Relaxed crystal structures

NaIn2Ga (Pnma), relaxed in r2SCAN+rVV10:
{"group": "Pnma", "cell": {"a": 7.402, "b": 4.648, "c": 10.988}, "sites": [["Na", "4c", 0.2275, 0.25, 0.1826], ["In", "4c", 0.3258, 0.25, 0.4665], ["In", "4c", 0.4543, 0.25, 0.9034], ["Ga", "4c", 0.0675, 0.25, 0.8377]]}

NaC2H (Pbcm), relaxed in r2SCAN+rVV10:
{"group": "Pbcm", "cell": {"a": 8.959, "b": 4.893, "c": 4.287}, "sites": [["Na", "4d", 0.3644, 1.0005, 0.25], ["H", "4d", 0.3636, 0.4996, 0.25], ["C", "8e", 0.0006, 0.125, 0.4164]]}

NaC (Immm), relaxed in r2SCAN+rVV10:
{"group": "Immm", "cell": {"a": 4.93, "b": 4.264, "c": 36.569}, "sites": [["C", "4g", 0, 0.3334, 0], ["C", "4h", 0, 0.166, 0.5], ["C", "8n", 0.2507, 0.1669, 0], ["Na", "4i", 0, 0, 0.0689], ["Na", "4i", 0, 0, 0.1714], ["Na", "4i", 0, 0, 0.2749], ["Na", "4i", 0, 0, 0.377]]}

Na3C4H (Pmma), relaxed in r2SCAN+rVV10:
{"group": "Pmma", "cell": {"a": 4.294, "b": 12.177, "c": 4.944}, "sites": [["Na", "4k", 0.25, 0.2415, 0.2503], ["Na", "2f", 0.25, 0.5, 0.7501], ["H", "2f", 0.25, 0.5, 0.25], ["C", "4i", 0.0836, 0, 0.1252], ["C", "4i", 0.0834, 0, 0.6249]]}

Na2C4H (Pmmm), no spin, relaxed in r2SCAN+rVV10:
{"group": "Pmmm", "cell": {"a": 4.288, "b": 10.647, "c": 4.925}, "sites": [["C", "2i", 0.3338, 0, 0], ["C", "2j", 0.3345, 0, 0.5], ["C", "4w", 0.1667, 0, 0.2508], ["Na", "2m", 0, 0.2285, 0], ["Na", "1f", 0.5, 0.5, 0], ["Na", "1g", 0, 0.5, 0.5], ["H", "1e", 0, 0.5, 0], ["H", "1h", 0.5, 0.5, 0.5]]}

Na4BC11(BH4)2 (C2), relaxed in r2SCAN+rVV10:
{"group": "C2", "cell": {"a": 7.545, "b": 4.353, "c": 15.215, "beta": 90.54}, "sites": [["B", "2a", 0, 0.3333, 0], ["C", "2a", 0, 0.6786, 0], ["C", "4c", 0.3335, 0.3338, 0], ["C", "4c", 0.3274, 0.6615, 0.0007], ["C", "2b", 0, 0.3359, 0.5], ["C", "2b", 0, 0.6699, 0.5], ["C", "4c", 0.3334, 0.3361, 0.5], ["C", "4c", 0.3334, 0.6696, 0.5], ["Na", "4c", 0.3271, 0.0071, 0.1465], ["Na", "4c", 0.6638, 0.0039, 0.3493], ["B", "4c", -0.0047, 0.004, 0.2501], ["H", "4c", -0.0035, 0, 0.3305], ["H", "4c", 0.8433, 0.0043, 0.2216], ["H", "4c", 0.0697, 0.2336, 0.2228], ["H", "4c", 0.0713, 0.7788, 0.2209]]}

Na4BeC12H4(BH4) (P3m1), relaxed in r2SCAN+rVV10:
{"group": "P3m1", "cell": {"a": 4.301, "c": 15.812}, "sites": [["Na", "1a", 0, 0, 0], ["Na", "1a", 0, 0, 0.4636], ["Na", "1b", "1/3", "2/3", 0.1471], ["Na", "1b", "1/3", "2/3", 0.6605], ["Be", "1c", "2/3", "1/3", 0.0796], ["B", "1c", "2/3", "1/3", 0.5606], ["C", "6e", 0, 0.3334, 0.3208], ["C", "6e", 0, 0.3333, 0.8043], ["H", "1c", "2/3", "1/3", 0.6379], ["H", "1c", "2/3", "1/3", 0.9855], ["H", "3d", 0.5132, 0.4868, 0.5336], ["H", "3d", 0.8367, 0.1633, 0.112]]}

NaZr2CH2 (P-3m1), relaxed in r2SCAN+rVV10:
{"group": "P-3m1", "cell": {"a": 3.321, "c": 8.71}, "sites": [["C", "1a", 0, 0, 0], ["Zr", "2d", "1/3", "2/3", 0.1454], ["H", "2d", "2/3", "1/3", 0.2572], ["Na", "1b", 0, 0, 0.5]]}

Na7C18(BH4)3 (P3m1), relaxed in r2SCAN+rVV10:
{"group": "P3m1", "cell": {"a": 4.301, "c": 25.812}, "sites": [["C", "6e", 0.3332, 0, 0], ["C", "6e", 0.3332, 0.0001, 0.2935], ["C", "6e", 0.3334, 0, 0.7034], ["Na", "1b", "1/3", "2/3", 0.0874], ["B", "1a", 0, 0, 0.1458], ["H", "1a", 0, 0, 0.1932], ["H", "3d", 0.8466, 0.1534, 0.1292], ["Na", "1c", "2/3", "1/3", 0.206], ["Na", "1b", "1/3", "2/3", 0.3801], ["B", "1a", 0, 0, 0.4376], ["H", "1a", 0, 0, 0.4849], ["H", "3d", 0.8462, 0.1538, 0.4214], ["Na", "1c", "2/3", "1/3", 0.498], ["B", "1b", "1/3", "2/3", 0.5584], ["H", "1b", "1/3", "2/3", 0.5111], ["H", "3d", 0.4871, 0.5129, 0.5746], ["Na", "1a", 0, 0, 0.6162], ["Na", "1b", "1/3", "2/3", 0.7988], ["Na", "1c", "2/3", "1/3", 0.9047]]}

Na3C6(BH4) (P-3m1), no spin, relaxed in r2SCAN+rVV10:
{"group": "P-3m1", "cell": {"a": 4.293, "c": 21.282}, "sites": [["Na", "1a", 0, 0, 0], ["B", "2d", "1/3", "2/3", 0.0734], ["H", "2d", "1/3", "2/3", 0.016], ["H", "6i", 0.1793, 0.8207, 0.0931], ["Na", "2d", "2/3", "1/3", 0.1439], ["C", "12j", 0.3332, -0.0001, 0.2499], ["Na", "2d", "1/3", "2/3", 0.3681], ["Na", "1b", 0, 0, 0.5]]}

Na5TlC12(BH4)2 (P-3m1), relaxed in r2SCAN+rVV10:
{"group": "P-3m1", "cell": {"a": 4.289, "c": 19.902}, "sites": [["Na", "1a", 0, 0, 0], ["B", "2d", "1/3", "2/3", 0.0786], ["H", "2d", "1/3", "2/3", 0.0173], ["H", "6i", 0.1792, 0.8208, 0.0997], ["Na", "2d", "2/3", "1/3", 0.1539], ["C", "12j", 0.3333, -0.0001, 0.2672], ["Na", "2d", "1/3", "2/3", 0.3936], ["Tl", "1b", 0, 0, 0.5]]}

Na5TlC12(BH4)2 (P-3m1), relaxed in r2SCAN:
{"group": "P-3m1", "cell": {"a": 4.291, "c": 20.293}, "sites": [["Na", "1a", 0, 0, 0], ["B", "2d", "1/3", "2/3", 0.0788], ["H", "2d", "1/3", "2/3", 0.0187], ["H", "6i", 0.1793, 0.8207, 0.0993], ["Na", "2d", "2/3", "1/3", 0.1552], ["C", "12j", 0.3333, -0.0001, 0.2672], ["Na", "2d", "1/3", "2/3", 0.3937], ["Tl", "1b", 0, 0, 0.5]]}

Na5TlC12(BH4)2 (P21/m), relaxed in r2SCAN+rVV10:
{"group": "P2_1/m", "cell": {"a": 7.427, "b": 4.296, "c": 19.995, "beta": 92.64}, "sites": [["Na", "2e", 0.2497, 0.25, -0.0001], ["B", "2e", 0.5935, 0.25, 0.078], ["B", "2e", 0.9075, 0.25, 0.9214], ["H", "2e", 0.5865, 0.25, 0.0168], ["H", "2e", 0.9159, 0.25, 0.9826], ["H", "2e", 0.4417, 0.25, 0.0987], ["H", "2e", 0.0586, 0.25, 0.9001], ["H", "4f", 0.673, 0.4808, 0.0991], ["H", "4f", 0.8274, 0.481, 0.9007], ["Na", "2e", 0.9366, 0.25, 0.154], ["Na", "2e", 0.5647, 0.25, 0.8473], ["C", "4f", 0.2832, 0.5836, 0.2665], ["C", "4f", 0.6166, 0.5839, 0.265], ["C", "4f", 0.9506, 0.5837, 0.2675], ["C", "4f", 0.2164, 0.5836, 0.734], ["C", "4f", 0.5504, 0.5835, 0.7349], ["C", "4f", 0.8829, 0.5832, 0.7326], ["Na", "2e", 0.6278, 0.25, 0.3834], ["Na", "2e", 0.9153, 0.25, 0.5693], ["Tl", "2e", 0.3541, 0.25, 0.5035]]}

Na5InC12(BH4)2 (P21/m), relaxed in r2SCAN+rVV10:
{"group": "P2_1/m", "cell": {"a": 7.425, "b": 4.299, "c": 20.114, "beta": 93.1}, "sites": [["Na", "2e", 0.2497, 0.25, -0.0001], ["B", "2e", 0.5951, 0.25, 0.0776], ["B", "2e", 0.9057, 0.25, 0.922], ["H", "2e", 0.5867, 0.25, 0.0168], ["H", "2e", 0.9154, 0.25, 0.9828], ["H", "2e", 0.4437, 0.25, 0.0983], ["H", "2e", 0.0565, 0.25, 0.9008], ["H", "4f", 0.675, 0.4807, 0.0986], ["H", "4f", 0.8253, 0.4809, 0.9014], ["Na", "2e", 0.9401, 0.25, 0.1532], ["Na", "2e", 0.5616, 0.25, 0.848], ["C", "4f", 0.2891, 0.5838, 0.2649], ["C", "4f", 0.6225, 0.5839, 0.2636], ["C", "4f", 0.9566, 0.5839, 0.2659], ["C", "4f", 0.2104, 0.5836, 0.7354], ["C", "4f", 0.5445, 0.5837, 0.7363], ["C", "4f", 0.877, 0.5835, 0.7342], ["Na", "2e", 0.6363, 0.25, 0.3819], ["Na", "2e", 0.9093, 0.25, 0.5638], ["In", "2e", 0.3698, 0.25, 0.5058]]}

Na5InC12(BH4)2 (P3m1), relaxed in r2SCAN+rVV10:
{"group": "P3m1", "cell": {"a": 4.304, "c": 38.618}, "sites": [["C", "6e", 0.3332, 0, 0], ["C", "6e", 0.3332, 0.0001, 0.1962], ["C", "6e", 0.3334, 0.0001, 0.4694], ["C", "6e", 0.3333, 0, 0.6654], ["Na", "1b", "1/3", "2/3", 0.0584], ["B", "1a", 0, 0, 0.0975], ["H", "1a", 0, 0, 0.1292], ["H", "3d", 0.8466, 0.1534, 0.0864], ["Na", "1c", "2/3", "1/3", 0.1377], ["Na", "1b", "1/3", "2/3", 0.2541], ["B", "1a", 0, 0, 0.2925], ["H", "1a", 0, 0, 0.3241], ["H", "3d", 0.8463, 0.1537, 0.2816], ["Na", "1c", "2/3", "1/3", 0.3328], ["B", "1b", "1/3", "2/3", 0.3731], ["H", "1b", "1/3", "2/3", 0.3415], ["H", "3d", 0.487, 0.513, 0.3839], ["Na", "1a", 0, 0, 0.4114], ["Na", "1b", "1/3", "2/3", 0.5274], ["B", "1a", 0, 0, 0.5661], ["H", "1a", 0, 0, 0.5978], ["H", "3d", 0.8466, 0.1534, 0.555], ["Na", "1c", "2/3", "1/3", 0.6065], ["Na", "1a", 0, 0, 0.7294], ["In", "1b", "1/3", "2/3", 0.7811], ["In", "1c", "2/3", "1/3", 0.8222], ["Na", "1a", 0, 0, 0.8705], ["Na", "1c", "2/3", "1/3", 0.9366]]}
